Relaxed structures from a DFT study of Nb on S's site in free-standing monolayer 2H-WS2

They can include metastable forms and reference structures, such as a clean host or a free molecule. Learned potentials proposed many of the starting structures, and made any amorphous part.

A slab (NbS71W36, charge +2, net moment 1 μB), relaxed in r2SCAN+rVV10:
108
Lattice="19.0199 0 0 -9.5099 16.4717 0 0 0 19" pbc="T T F"
S 0.001 1.844 7.723
S 3.244 1.787 7.811
S 15.777 1.788 7.81
S -1.584 4.642 7.839
S 1.585 4.643 7.84
S 6.357 1.832 7.921
S 9.51 1.833 7.937
S 12.663 1.832 7.92
S 4.768 4.593 7.912
S 7.932 4.583 7.942
S 11.088 4.583 7.941
S 14.253 4.593 7.911
S -3.186 7.323 7.941
S 0.001 7.348 7.929
S 3.187 7.323 7.942
S -6.35 12.81 7.943
S -3.17 12.797 7.945
S 0 12.802 7.947
S 3.171 12.797 7.945
S 6.351 12.81 7.943
S 9.511 12.813 7.945
S -4.733 15.531 7.91
S -1.576 15.546 7.932
S 1.576 15.546 7.932
S 4.734 15.531 7.91
S -7.943 15.556 7.886
S 7.944 15.556 7.885
S 6.347 7.332 7.953
S 9.51 7.332 7.956
S 12.674 7.332 7.952
S -4.763 10.068 7.958
S -1.588 10.062 7.953
S 1.589 10.062 7.953
S 4.764 10.068 7.959
S 7.93 10.072 7.96
S 11.091 10.072 7.96
W 1.599 2.736 9.279
W 17.422 2.736 9.28
W 3.162 0.003 9.427
W 15.859 0.004 9.426
W 0 0.12 9.405
W 0 5.489 9.445
W 9.51 -0.001 9.499
W 4.741 2.75 9.455
W 7.925 2.747 9.499
W 11.096 2.747 9.499
W 14.279 2.75 9.454
W 3.171 5.466 9.472
W 6.341 5.491 9.503
W 9.51 5.496 9.512
W 12.68 5.491 9.502
W 15.85 5.466 9.471
W -1.588 8.223 9.508
W 1.589 8.223 9.508
W 4.759 8.234 9.519
W 7.927 8.242 9.524
W 11.094 8.242 9.523
W 14.261 8.234 9.518
W -6.347 10.991 9.522
W -3.172 10.976 9.518
W 0 10.974 9.515
W 3.173 10.976 9.518
W 6.348 10.991 9.522
W 9.51 10.992 9.522
W -4.759 13.725 9.498
W -1.587 13.722 9.506
W 1.588 13.723 9.506
W 4.76 13.725 9.498
W -7.935 13.755 9.494
W 7.936 13.755 9.494
W -3.167 16.469 9.483
W 3.168 16.469 9.482
S 3.083 1.821 10.967
S 6.313 1.832 11.041
S 12.708 1.832 11.04
S 15.937 1.821 10.966
S -1.525 4.494 11.047
S 1.526 4.495 11.047
S 4.746 4.556 11.043
S 14.275 4.556 11.042
S -4.777 15.576 11.029
S 4.778 15.576 11.028
S -7.962 15.662 11.007
S 7.963 15.662 11.007
S 9.511 1.83 11.063
S 7.923 4.571 11.069
S 11.099 4.571 11.069
S -3.167 7.285 11.062
S 0 7.294 11.054
S 3.168 7.285 11.062
S 6.34 7.313 11.081
S 9.511 7.321 11.086
S 12.681 7.313 11.08
S -4.759 10.068 11.083
S -1.585 10.052 11.077
S 1.586 10.052 11.078
S 4.76 10.068 11.084
S 7.928 10.076 11.089
S 11.092 10.076 11.089
S -6.353 12.841 11.07
S -3.176 12.816 11.072
S 0.001 12.812 11.073
S 3.177 12.816 11.072
S 6.353 12.842 11.07
S 9.51 12.848 11.068
S -1.59 15.56 11.062
S 1.591 15.561 11.061
Nb 0.002 2.464 11.277

A slab (NbS71W36, charge +2, net moment 3 μB), relaxed in r2SCAN+rVV10:
108
Lattice="19.0199 0 0 -9.5099 16.4717 0 0 0 19" pbc="T T F"
S -0.009 1.824 7.652
S 15.805 1.816 7.744
S -1.589 4.637 7.738
S -7.875 15.521 7.739
S 7.894 15.525 7.747
S 3.163 1.844 7.785
S 6.338 1.838 7.846
S 12.678 1.848 7.841
S 1.595 4.561 7.786
S 4.756 4.575 7.845
S 14.252 4.579 7.829
S -3.179 7.327 7.837
S 0.006 7.341 7.82
S 3.176 7.314 7.847
S -1.584 10.072 7.843
S 1.595 10.069 7.847
S -6.339 12.798 7.836
S -3.163 12.807 7.842
S 0.004 12.812 7.847
S 3.175 12.807 7.846
S 6.356 12.801 7.843
S 9.507 12.797 7.831
S -4.734 15.55 7.819
S 4.729 15.54 7.806
S -1.577 15.562 7.846
S 1.585 15.561 7.845
S 9.508 1.837 7.859
S 7.923 4.579 7.865
S 11.091 4.578 7.86
S 6.343 7.317 7.865
S 9.506 7.318 7.868
S 12.674 7.322 7.858
S -4.759 10.062 7.853
S 4.761 10.06 7.86
S 7.926 10.06 7.862
S 11.094 10.059 7.858
W 0.015 0.018 9.218
W -1.566 2.747 9.214
W 3.155 0.008 9.338
W 15.85 -0.001 9.319
W 1.498 2.693 9.303
W 0 5.472 9.338
W 6.334 0.002 9.399
W 9.516 0.002 9.412
W 12.691 0.009 9.394
W 4.73 2.739 9.393
W 7.917 2.749 9.42
W 11.097 2.747 9.419
W 14.29 2.754 9.381
W 3.154 5.471 9.393
W 6.329 5.483 9.422
W 9.511 5.487 9.429
W 12.684 5.491 9.416
W 15.855 5.474 9.375
W -4.751 8.23 9.414
W -1.583 8.235 9.394
W 1.584 8.229 9.4
W 4.755 8.225 9.421
W 7.924 8.237 9.43
W 11.091 8.233 9.426
W -6.342 10.986 9.414
W -3.172 10.979 9.408
W 0.007 10.978 9.407
W 3.176 10.984 9.414
W 6.343 10.982 9.42
W 9.513 10.982 9.417
W -4.754 13.726 9.393
W -1.583 13.732 9.406
W 1.589 13.728 9.407
W 4.77 13.73 9.396
W 7.947 13.744 9.384
W 11.084 13.738 9.375
S 3.062 1.816 10.905
S 15.969 1.804 10.919
S -1.529 4.494 10.889
S 1.522 4.487 10.905
S -0.002 7.287 10.936
S -7.964 15.642 10.889
S -4.784 15.57 10.934
S 4.784 15.573 10.933
S 7.965 15.676 10.921
S 6.31 1.826 10.964
S 9.51 1.828 10.978
S 12.714 1.836 10.958
S 4.726 4.557 10.965
S 7.916 4.571 10.986
S 11.104 4.572 10.984
S 14.289 4.568 10.956
S -3.154 7.295 10.955
S 3.152 7.295 10.965
S 6.333 7.314 10.986
S 9.509 7.319 10.991
S 12.687 7.318 10.981
S -4.753 10.066 10.973
S -1.582 10.058 10.965
S 1.586 10.058 10.968
S 4.754 10.065 10.979
S 7.928 10.074 10.986
S 11.098 10.072 10.981
S -6.352 12.836 10.955
S -3.174 12.816 10.964
S 0.003 12.812 10.967
S 3.183 12.821 10.967
S 6.363 12.837 10.96
S 9.517 12.835 10.957
S -1.59 15.56 10.967
S 1.601 15.562 10.966
Nb -0.498 1.556 11.348

A slab (NbS71W36, net moment 1 μB), relaxed in r2SCAN+rVV10:
108
Lattice="19.0199 0 0 -9.5099 16.4717 0 0 0 19" pbc="T T F"
S -0.001 1.829 7.69
S 3.177 1.833 7.85
S 15.787 1.807 7.779
S -1.577 4.644 7.794
S 1.593 4.581 7.849
S -7.863 15.527 7.796
S 7.875 15.512 7.78
S 6.339 1.838 7.916
S 9.506 1.836 7.928
S 12.669 1.842 7.902
S 4.76 4.578 7.911
S 7.924 4.577 7.935
S 11.09 4.578 7.929
S 14.256 4.58 7.889
S -3.177 7.329 7.902
S 3.178 7.317 7.914
S 6.342 7.318 7.935
S 9.508 7.319 7.938
S 12.676 7.322 7.926
S 0.009 7.351 7.883
S -4.756 10.064 7.923
S -1.585 10.074 7.913
S 1.591 10.071 7.917
S 4.759 10.059 7.928
S 7.925 10.059 7.929
S 11.095 10.061 7.927
S -6.335 12.8 7.902
S -3.163 12.807 7.914
S 0 12.811 7.918
S 3.164 12.8 7.911
S 6.345 12.795 7.903
S 9.51 12.799 7.889
S -4.725 15.548 7.883
S 4.711 15.53 7.86
S -1.579 15.559 7.917
S 1.573 15.557 7.912
W 17.444 2.72 9.25
W 19.002 0.022 9.252
W 3.172 0.01 9.4
W 1.506 2.701 9.366
W 14.292 2.744 9.434
W -3.156 5.472 9.431
W 0.012 5.487 9.399
W -7.933 13.745 9.431
W 7.939 13.749 9.435
W 6.334 16.465 9.361
W 6.338 0.002 9.47
W 9.51 0.002 9.484
W 12.683 0.003 9.455
W 4.728 2.744 9.459
W 7.917 2.745 9.492
W 11.1 2.745 9.486
W 3.157 5.47 9.458
W 6.333 5.486 9.492
W 9.51 5.489 9.499
W 12.688 5.486 9.481
W -4.75 8.231 9.483
W -1.582 8.233 9.462
W 1.587 8.233 9.469
W 4.751 8.23 9.492
W 7.924 8.235 9.499
W 11.096 8.235 9.495
W -6.34 10.986 9.483
W -3.169 10.981 9.481
W 0.002 10.981 9.48
W 3.172 10.98 9.484
W 6.343 10.984 9.486
W 9.51 10.989 9.481
W -4.756 13.73 9.462
W -1.584 13.728 9.48
W 1.587 13.727 9.477
W 4.759 13.727 9.455
S -1.518 4.473 10.929
S -7.98 15.661 10.928
S 3.061 1.819 10.977
S 6.306 1.829 11.036
S 12.72 1.831 11.02
S 15.986 1.797 10.951
S 1.525 4.491 10.976
S 4.726 4.559 11.034
S 14.3 4.558 11.012
S -3.151 7.287 11.02
S 0 7.29 11.005
S 3.153 7.293 11.036
S 12.691 7.314 11.049
S -4.753 10.066 11.045
S -1.583 10.056 11.038
S 1.585 10.059 11.041
S 11.095 10.077 11.049
S -6.359 12.842 11.021
S -3.178 12.817 11.038
S 0.003 12.812 11.042
S 3.182 12.82 11.036
S 6.361 12.845 11.02
S 9.513 12.849 11.013
S -4.783 15.571 11.006
S -1.592 15.559 11.042
S 1.599 15.562 11.035
S 4.785 15.573 10.986
S 7.966 15.689 10.952
S 9.512 1.829 11.05
S 7.917 4.571 11.058
S 11.108 4.571 11.052
S 6.333 7.316 11.058
S 9.512 7.321 11.062
S 4.756 10.068 11.05
S 7.928 10.078 11.052
Nb -0.331 1.646 11.31

A slab (NbS71W36, charge +1), relaxed in r2SCAN+rVV10:
108
Lattice="19.0199 0 0 -9.5099 16.4717 0 0 0 19" pbc="T T F"
S -0.005 1.826 7.733
S 15.782 1.794 7.845
S -1.577 4.662 7.83
S -7.845 15.519 7.832
S 7.861 15.514 7.845
S 3.165 1.839 7.919
S 1.591 4.566 7.918
S 14.248 4.578 7.934
S -3.179 7.336 7.943
S 0.013 7.356 7.934
S -6.331 12.796 7.945
S 9.504 12.794 7.936
S -4.717 15.549 7.935
S 4.726 15.539 7.949
S 6.334 1.841 7.976
S 9.503 1.836 7.987
S 12.667 1.84 7.964
S 4.753 4.574 7.976
S 7.917 4.575 7.991
S 11.082 4.575 7.979
S 3.177 7.309 7.975
S 6.336 7.313 7.991
S 9.501 7.315 7.985
S 12.671 7.322 7.967
S -4.755 10.066 7.963
S -1.58 10.078 7.961
S 1.596 10.073 7.974
S 4.758 10.056 7.987
S 7.919 10.054 7.98
S 11.092 10.058 7.968
S -3.157 12.809 7.961
S 0.008 12.816 7.975
S 3.172 12.806 7.978
S 6.343 12.794 7.966
S -1.573 15.562 7.974
S 1.582 15.56 7.978
W -1.588 2.748 9.286
W 9.511 16.466 9.286
W 1.478 2.682 9.44
W 3.176 0.006 9.453
W 6.339 0.002 9.527
W 9.512 0.004 9.545
W 12.686 0.007 9.529
W 15.856 0.003 9.45
W 4.723 2.742 9.524
W 11.096 2.748 9.544
W 14.29 2.751 9.49
W -3.162 5.479 9.473
W 0.008 5.491 9.451
W 3.151 5.463 9.524
W 12.682 5.489 9.526
W -4.754 8.233 9.523
W -1.584 8.236 9.508
W 1.587 8.233 9.526
W 11.092 8.234 9.538
W -6.341 10.982 9.525
W -3.169 10.981 9.526
W 0.004 10.982 9.533
W 3.175 10.98 9.545
W 6.344 10.98 9.545
W 9.51 10.983 9.527
W -7.931 13.738 9.475
W -4.754 13.727 9.509
W -1.582 13.729 9.534
W 1.592 13.73 9.541
W 4.765 13.727 9.529
W 7.943 13.744 9.491
W 7.914 2.745 9.551
W 6.329 5.484 9.553
W 9.505 5.489 9.551
W 4.75 8.225 9.551
W 7.922 8.232 9.552
S 3.06 1.805 11.04
S 15.964 1.821 11.046
S -1.53 4.494 10.975
S 1.508 4.492 11.039
S -7.968 15.646 10.976
S 7.974 15.659 11.047
S 6.306 1.826 11.098
S 9.51 1.832 11.11
S 12.718 1.843 11.083
S 4.723 4.557 11.1
S 7.917 4.572 11.117
S 11.106 4.577 11.105
S 14.294 4.572 11.06
S -3.157 7.292 11.063
S -0.006 7.295 11.056
S 3.149 7.292 11.097
S 6.333 7.315 11.117
S 9.512 7.321 11.112
S 12.688 7.317 11.092
S -4.755 10.065 11.088
S -1.586 10.056 11.086
S 1.583 10.059 11.098
S 4.757 10.064 11.11
S 7.932 10.073 11.106
S 11.097 10.073 11.093
S -6.357 12.836 11.065
S -3.178 12.814 11.087
S 0.001 12.811 11.099
S 3.183 12.817 11.102
S 6.37 12.837 11.084
S 9.522 12.837 11.062
S -4.78 15.564 11.058
S -1.591 15.558 11.099
S 1.597 15.564 11.102
S 4.786 15.574 11.065
Nb -0.458 1.565 11.267

A slab (NbS71W36, charge +1, net moment 2 μB), relaxed in r2SCAN+rVV10:
108
Lattice="19.0199 0 0 -9.5099 16.4717 0 0 0 19" pbc="T T F"
S -0.007 1.825 7.659
S -1.589 4.639 7.746
S -7.87 15.52 7.747
S 3.167 1.844 7.792
S 15.803 1.817 7.754
S 1.596 4.565 7.792
S 14.251 4.581 7.84
S -3.18 7.33 7.848
S 0.007 7.344 7.83
S -6.337 12.798 7.848
S 9.509 12.796 7.84
S 4.726 15.54 7.817
S 7.89 15.522 7.753
S -4.73 15.55 7.831
S 6.338 1.838 7.856
S 9.507 1.838 7.871
S 12.676 1.847 7.854
S 4.758 4.577 7.855
S 7.923 4.577 7.876
S 11.088 4.579 7.873
S 3.177 7.314 7.856
S 6.341 7.317 7.875
S 9.506 7.318 7.879
S 12.674 7.322 7.87
S -4.757 10.064 7.865
S -1.584 10.073 7.854
S 1.593 10.07 7.858
S 4.761 10.059 7.87
S 7.925 10.058 7.873
S 11.094 10.059 7.87
S -3.163 12.808 7.854
S 0.004 12.813 7.86
S 3.173 12.805 7.858
S 6.353 12.799 7.853
S -1.577 15.561 7.859
S 1.581 15.561 7.858
W 0.013 0.015 9.222
W -1.564 2.749 9.222
W 3.156 0.006 9.348
W 15.85 0 9.328
W 1.503 2.698 9.307
W -0.002 5.474 9.348
W 6.338 0.005 9.412
W 9.512 0.004 9.427
W 12.689 0.007 9.408
W 4.728 2.742 9.404
W 7.916 2.746 9.434
W 11.098 2.748 9.432
W 14.288 2.756 9.393
W -3.162 5.476 9.386
W 3.154 5.468 9.404
W 6.332 5.486 9.435
W 9.507 5.489 9.442
W 12.683 5.49 9.429
W -4.753 8.233 9.427
W -1.583 8.233 9.406
W 1.588 8.23 9.412
W 4.751 8.227 9.433
W 7.923 8.233 9.442
W 11.094 8.235 9.439
W -6.341 10.983 9.427
W -3.169 10.981 9.422
W 0.003 10.98 9.421
W 3.175 10.98 9.427
W 6.344 10.982 9.432
W 9.511 10.983 9.428
W -7.934 13.74 9.386
W -4.756 13.728 9.406
W -1.583 13.729 9.421
W 1.591 13.729 9.421
W 4.766 13.73 9.408
W 7.946 13.741 9.393
S 3.062 1.818 10.916
S 15.972 1.806 10.929
S -1.528 4.495 10.899
S 1.521 4.488 10.917
S 0 7.287 10.948
S -7.965 15.645 10.899
S -4.783 15.572 10.948
S 4.785 15.573 10.945
S 7.964 15.673 10.929
S 6.308 1.828 10.98
S 9.509 1.83 10.994
S 12.713 1.836 10.972
S 4.727 4.559 10.979
S 7.915 4.571 11.001
S 11.102 4.574 10.999
S 14.29 4.57 10.968
S -3.154 7.296 10.968
S 3.153 7.293 10.98
S 6.331 7.314 11.001
S 9.509 7.32 11.006
S 12.687 7.318 10.995
S -4.752 10.067 10.988
S -1.582 10.058 10.98
S 1.585 10.058 10.983
S 4.755 10.064 10.994
S 7.927 10.072 10.999
S 11.096 10.073 10.995
S -6.353 12.836 10.969
S -3.175 12.817 10.98
S 0.004 12.813 10.983
S 3.183 12.819 10.981
S 6.362 12.837 10.971
S 9.518 12.835 10.968
S -1.591 15.56 10.983
S 1.599 15.563 10.981
Nb -0.486 1.548 11.341

A slab (NbS71W36, charge -1, net moment 2 μB), relaxed in r2SCAN+rVV10:
108
Lattice="19.0199 0 0 -9.5099 16.4717 0 0 0 19" pbc="T T F"
S 0.001 1.839 7.678
S 3.214 1.825 7.78
S 15.81 1.827 7.783
S -1.585 4.603 7.804
S 1.583 4.604 7.804
S -7.861 15.522 7.754
S -4.709 15.534 7.829
S 4.712 15.535 7.832
S 7.862 15.525 7.756
S 6.358 1.835 7.863
S 9.511 1.832 7.885
S 12.664 1.835 7.864
S 4.763 4.586 7.866
S 7.928 4.582 7.893
S 11.091 4.582 7.893
S 14.256 4.586 7.864
S -3.175 7.323 7.883
S 0 7.34 7.864
S 3.174 7.321 7.886
S 6.342 7.327 7.901
S 9.509 7.328 7.906
S 12.677 7.328 7.899
S -4.756 10.063 7.898
S -1.585 10.065 7.891
S 1.587 10.065 7.892
S 4.757 10.062 7.9
S 7.924 10.068 7.9
S 11.095 10.067 7.899
S -6.337 12.798 7.871
S -3.16 12.798 7.88
S 0.001 12.802 7.887
S 3.163 12.798 7.882
S 6.339 12.8 7.875
S 9.509 12.809 7.86
S -1.571 15.549 7.875
S 1.574 15.549 7.876
W 0.002 0.025 9.219
W 3.189 0.007 9.344
W 15.831 0.009 9.348
W -1.555 2.704 9.299
W 1.559 2.702 9.294
W 6.346 -0.001 9.42
W 12.676 -0.001 9.422
W 4.748 2.74 9.401
W 7.924 2.744 9.446
W 11.097 2.744 9.445
W 14.273 2.741 9.401
W -3.159 5.47 9.416
W -0.003 5.479 9.385
W 3.157 5.468 9.419
W 12.683 5.49 9.449
W -1.583 8.229 9.443
W 1.583 8.228 9.445
W -4.751 13.728 9.424
W -1.583 13.723 9.445
W 1.584 13.723 9.446
W 4.753 13.73 9.427
W -7.926 13.754 9.401
W 7.929 13.757 9.403
W 0.001 16.469 9.443
W 6.336 5.489 9.45
W 9.51 5.493 9.462
W -4.751 8.232 9.459
W 4.751 8.231 9.461
W 7.923 8.241 9.467
W 11.096 8.241 9.466
W -6.34 10.989 9.455
W -3.168 10.979 9.455
W 0 10.976 9.454
W 3.169 10.979 9.457
W 6.341 10.99 9.457
W 9.51 10.996 9.451
S 3.068 1.815 10.919
S 15.952 1.819 10.921
S -1.533 4.471 10.933
S 1.527 4.468 10.933
S -7.968 15.699 10.9
S 7.971 15.704 10.903
S 6.314 1.826 10.986
S 9.511 1.827 11.008
S 12.708 1.827 10.987
S 4.732 4.551 10.986
S 7.917 4.569 11.015
S 11.103 4.57 11.014
S 14.288 4.553 10.985
S -3.155 7.287 11.002
S -0.001 7.284 10.987
S 3.154 7.286 11.004
S 6.333 7.314 11.023
S 9.51 7.323 11.028
S 12.687 7.315 11.021
S -4.754 10.069 11.019
S -1.584 10.055 11.014
S 1.584 10.055 11.016
S 4.755 10.069 11.021
S 7.927 10.084 11.021
S 11.093 10.084 11.02
S -3.177 12.819 11.005
S 0 12.811 11.012
S 3.178 12.82 11.007
S -6.355 12.851 10.991
S 6.357 12.853 10.993
S 9.511 12.862 10.98
S -4.775 15.574 10.958
S -1.592 15.559 11
S 1.593 15.56 11.001
S 4.775 15.575 10.961
Nb 0.02 1.579 11.322

A slab (NbS71W36, charge -1), relaxed in r2SCAN+rVV10:
108
Lattice="19.0199 0 0 -9.5099 16.4717 0 0 0 19" pbc="T T F"
S -0.003 1.829 7.663
S -7.839 15.518 7.728
S 7.834 15.518 7.729
S 3.209 1.848 7.788
S 15.806 1.848 7.791
S -1.58 4.581 7.847
S 1.576 4.583 7.844
S -4.699 15.532 7.826
S 4.695 15.531 7.828
S 6.355 1.848 7.874
S 9.508 1.84 7.896
S 12.66 1.848 7.875
S 4.761 4.594 7.885
S 7.927 4.592 7.912
S 11.089 4.592 7.912
S 14.255 4.594 7.886
S -3.173 7.317 7.911
S -0.002 7.335 7.885
S 3.169 7.318 7.91
S 6.34 7.332 7.923
S 9.508 7.333 7.927
S 12.676 7.332 7.923
S -4.758 10.062 7.916
S -1.588 10.061 7.912
S 1.584 10.061 7.912
S 4.754 10.062 7.916
S 7.924 10.07 7.919
S 11.091 10.07 7.919
S -6.349 12.805 7.883
S -3.163 12.796 7.891
S -0.002 12.799 7.899
S 3.159 12.797 7.892
S 6.345 12.805 7.884
S 9.507 12.796 7.851
S -1.571 15.55 7.883
S 1.566 15.55 7.883
W -0.002 0.003 9.164
W 3.206 0.035 9.33
W 15.809 0.035 9.332
W 1.534 2.659 9.319
W 17.482 2.657 9.322
W 6.345 0.005 9.424
W 12.67 0.005 9.424
W 4.742 2.746 9.414
W 14.273 2.746 9.416
W -0.002 5.482 9.416
W 3.155 5.463 9.443
W 15.861 5.462 9.445
W -4.755 13.738 9.427
W 4.751 13.738 9.428
W 7.971 13.765 9.39
W 11.044 13.765 9.388
W 9.508 0.004 9.452
W 7.924 2.75 9.459
W 11.091 2.75 9.459
W 6.335 5.495 9.471
W 9.508 5.498 9.483
W 12.681 5.495 9.471
W -4.752 8.234 9.482
W -1.582 8.226 9.468
W 1.577 8.226 9.468
W 4.748 8.234 9.482
W 7.922 8.246 9.488
W 11.094 8.246 9.488
W -6.344 10.995 9.469
W -3.172 10.981 9.471
W -0.002 10.977 9.472
W 3.168 10.981 9.471
W 6.34 10.995 9.469
W 9.508 11.009 9.47
W -1.586 13.723 9.455
W 1.581 13.723 9.455
S 3.057 1.803 10.936
S 15.956 1.804 10.939
S -1.528 4.453 10.949
S 1.526 4.454 10.948
S -7.961 15.775 10.928
S 7.957 15.773 10.928
S 6.311 1.828 10.997
S 9.507 1.828 11.022
S 12.703 1.828 10.997
S 4.731 4.55 11.008
S 7.916 4.571 11.034
S 11.099 4.572 11.034
S 14.285 4.551 11.009
S -3.156 7.285 11.027
S -0.002 7.285 11.017
S 3.152 7.285 11.026
S 6.331 7.32 11.044
S 12.685 7.32 11.045
S -4.759 10.078 11.037
S -1.588 10.059 11.033
S 1.583 10.059 11.033
S 4.755 10.077 11.037
S 7.924 10.095 11.038
S 11.092 10.095 11.038
S -3.185 12.827 11.014
S -0.003 12.816 11.026
S 3.18 12.826 11.015
S -6.382 12.875 10.981
S 6.378 12.875 10.983
S 9.508 12.879 11.01
S -4.776 15.584 10.954
S -1.595 15.563 11.006
S 1.59 15.563 11.007
S 4.771 15.583 10.956
S 9.508 7.329 11.051
Nb -0.002 1.285 11.337

A slab (NbS71W36, charge -1, net moment 2 μB), relaxed in HSE06:
108
Lattice="18.9535 0 0 -9.4768 16.4142 0 0 0 19" pbc="T T F"
S 0 1.833 7.679
S -7.837 15.469 7.745
S 7.838 15.471 7.747
S 3.203 1.818 7.767
S 6.335 1.828 7.845
S 12.619 1.828 7.844
S 15.752 1.819 7.767
S -1.58 4.588 7.79
S 1.579 4.588 7.791
S 4.746 4.57 7.849
S 14.206 4.571 7.846
S 0.001 7.312 7.848
S 9.476 12.765 7.847
S -4.696 15.48 7.814
S 4.698 15.481 7.816
S 9.477 1.826 7.865
S 7.9 4.567 7.874
S 11.052 4.566 7.873
S -3.163 7.297 7.865
S 3.164 7.296 7.868
S 6.32 7.302 7.882
S 9.476 7.302 7.887
S 12.633 7.302 7.88
S -4.74 10.028 7.879
S -1.58 10.029 7.872
S 1.582 10.029 7.873
S 4.741 10.028 7.882
S 7.897 10.033 7.883
S 11.056 10.033 7.881
S -6.316 12.754 7.856
S -3.15 12.753 7.862
S 0.001 12.757 7.868
S 3.152 12.753 7.864
S 6.319 12.756 7.859
S -1.566 15.494 7.855
S 1.568 15.494 7.856
W 0.002 0.021 9.214
W 3.179 0.006 9.326
W 15.775 0.009 9.328
W 1.561 2.696 9.28
W 17.393 2.699 9.281
W 12.63 -0.001 9.398
W 4.734 2.732 9.381
W 7.897 2.734 9.421
W 11.057 2.735 9.421
W 14.22 2.733 9.38
W -3.149 5.453 9.395
W -0.001 5.46 9.366
W 3.148 5.451 9.398
W 6.314 5.47 9.427
W 9.477 5.473 9.437
W 12.638 5.471 9.425
W -4.734 8.203 9.435
W -1.578 8.2 9.421
W 1.578 8.2 9.422
W 4.735 8.203 9.438
W 7.896 8.212 9.444
W 11.057 8.212 9.443
W -6.317 10.95 9.433
W -3.157 10.94 9.431
W 0.001 10.938 9.431
W 3.158 10.94 9.433
W 6.319 10.951 9.435
W 9.477 10.957 9.43
W -7.898 13.703 9.385
W -4.734 13.679 9.403
W -1.577 13.675 9.421
W 1.579 13.675 9.422
W 4.736 13.681 9.405
W 7.901 13.706 9.387
W -3.152 16.412 9.397
W 0.001 16.412 9.419
S 3.072 1.809 10.895
S 15.881 1.814 10.895
S -1.532 4.461 10.909
S 1.527 4.458 10.911
S -4.755 15.519 10.933
S 4.757 15.521 10.935
S -7.934 15.633 10.878
S 7.938 15.638 10.881
S 6.295 1.819 10.959
S 9.477 1.821 10.979
S 12.66 1.82 10.959
S 4.718 4.537 10.96
S 14.235 4.539 10.958
S 7.891 4.553 10.986
S 11.063 4.554 10.986
S -3.145 7.264 10.975
S -0.001 7.259 10.96
S 3.145 7.263 10.977
S 6.312 7.289 10.995
S 9.477 7.296 10.999
S 12.642 7.289 10.993
S -4.737 10.033 10.991
S -1.578 10.02 10.986
S 1.578 10.02 10.988
S 4.738 10.033 10.993
S 7.9 10.047 10.995
S 11.055 10.047 10.993
S -6.33 12.802 10.965
S -3.164 12.774 10.977
S 0 12.766 10.983
S 3.165 12.774 10.979
S 6.332 12.804 10.968
S 9.478 12.813 10.959
S -1.585 15.505 10.971
S 1.586 15.505 10.972
Nb 0.007 1.593 11.321

A slab (NbS71W36, charge -2, net moment 3 μB), relaxed in r2SCAN+rVV10:
108
Lattice="19.0199 0 0 -9.5099 16.4717 0 0 0 19" pbc="T T F"
S -0.006 1.827 7.678
S 3.223 1.79 7.768
S 15.819 1.808 7.8
S -1.603 4.624 7.779
S 1.588 4.645 7.758
S -0.003 7.371 7.839
S -7.904 15.526 7.789
S -4.717 15.531 7.845
S 7.904 15.54 7.805
S 6.348 1.837 7.89
S 9.51 1.832 7.914
S 12.676 1.835 7.898
S 4.756 4.577 7.874
S 7.925 4.572 7.914
S 11.087 4.572 7.915
S 14.251 4.577 7.873
S -3.183 7.336 7.872
S 3.181 7.335 7.876
S 6.341 7.319 7.91
S 9.505 7.316 7.92
S 12.672 7.317 7.907
S -4.76 10.066 7.898
S -1.586 10.082 7.887
S 1.59 10.083 7.891
S 4.758 10.068 7.907
S 7.921 10.057 7.909
S 11.091 10.058 7.905
S -6.338 12.795 7.875
S -3.159 12.806 7.889
S 0.005 12.82 7.9
S 3.169 12.81 7.9
S 6.341 12.805 7.891
S 9.506 12.797 7.872
S 4.733 15.545 7.868
S -1.573 15.557 7.898
S 1.584 15.56 7.904
W 1.557 2.737 9.231
W 0.017 0.049 9.299
W -1.541 2.743 9.28
W -0.009 5.494 9.347
W 6.335 -0.001 9.439
W 4.72 2.729 9.414
W 14.298 2.745 9.425
W -3.163 5.489 9.403
W 3.14 5.488 9.403
W -1.587 8.239 9.427
W 1.585 8.238 9.43
W -7.929 13.741 9.406
W -4.755 13.724 9.432
W 4.759 13.733 9.448
W 7.94 13.75 9.418
W -6.343 16.448 9.357
W 6.351 16.469 9.383
W 9.511 0 9.469
W 12.689 0.002 9.452
W 7.918 2.742 9.47
W 11.098 2.742 9.473
W 6.33 5.482 9.459
W 9.505 5.487 9.479
W 12.683 5.482 9.46
W -4.752 8.234 9.456
W 4.748 8.232 9.462
W 7.92 8.233 9.476
W 11.094 8.234 9.473
W -6.343 10.985 9.456
W -3.169 10.982 9.454
W 0 10.987 9.454
W 3.17 10.983 9.462
W 6.341 10.986 9.465
W 9.507 10.984 9.457
W -1.584 13.728 9.458
W 1.59 13.729 9.464
S 3.013 1.796 10.909
S 15.981 1.826 10.93
S -1.512 4.479 10.919
S 1.484 4.459 10.908
S -7.975 15.653 10.924
S 7.992 15.658 10.932
S 6.293 1.826 11.003
S 9.507 1.827 11.032
S 12.723 1.833 11.009
S 4.702 4.555 10.982
S 7.906 4.569 11.031
S 11.105 4.571 11.032
S 14.303 4.566 10.991
S -3.15 7.296 10.992
S -0.004 7.29 10.959
S 3.143 7.291 10.997
S 6.325 7.31 11.026
S 9.508 7.321 11.036
S 12.691 7.313 11.022
S -4.755 10.068 11.016
S -1.584 10.056 11.006
S 1.582 10.056 11.01
S 4.752 10.067 11.024
S 7.925 10.074 11.027
S 11.095 10.076 11.022
S -6.356 12.839 10.993
S -3.179 12.816 11.009
S 0 12.813 11.02
S 3.181 12.816 11.02
S 6.365 12.844 11.003
S 9.516 12.845 10.989
S -4.786 15.566 10.971
S -1.599 15.559 11.017
S 1.598 15.561 11.023
S 4.79 15.574 10.989
Nb 0.145 2.018 11.322
